Relaxed crystal structures

Bi3S4 (R-3m), relaxed in r2SCAN+D4:
{"group": "R-3m", "cell": {"a": 4.179, "c": 36.618}, "sites": [["Bi", "3a", 0, 0, 0], ["Bi", "6c", 0, 0, 0.4277], ["S", "6c", 0, 0, 0.129], ["S", "6c", 0, 0, 0.2913]]}

Bi2Te3 (Pnma), relaxed in r2SCAN+D4:
{"group": "Pnma", "cell": {"a": 13.255, "b": 4.358, "c": 12.335}, "sites": [["Bi", "4c", 0.5218, 0.25, 0.1674], ["Bi", "4c", 0.6438, 0.75, 0.457], ["Te", "4c", 0.6292, 0.75, 0.0457], ["Te", "4c", 0.7141, 0.25, 0.3017], ["Te", "4c", 0.4434, 0.75, 0.3603]]}

Bi2TeS2 (Pnma), relaxed in r2SCAN+D4:
{"group": "Pnma", "cell": {"a": 11.99, "b": 4.128, "c": 11.503}, "sites": [["Bi", "4c", 0.5269, 0.25, 0.1583], ["Bi", "4c", 0.6622, 0.75, 0.444], ["S", "4c", 0.6235, 0.75, 0.046], ["S", "4c", 0.7114, 0.25, 0.2954], ["Te", "4c", 0.4324, 0.75, 0.3595]]}

Bi3Sb (R-3m), relaxed in r2SCAN+D4:
{"group": "R-3m", "cell": {"a": 8.945, "c": 12.126}, "sites": [["Sb", "6c", 0, 0, 0.2294], ["Bi", "18h", 0.5024, 0.4976, 0.2326]]}
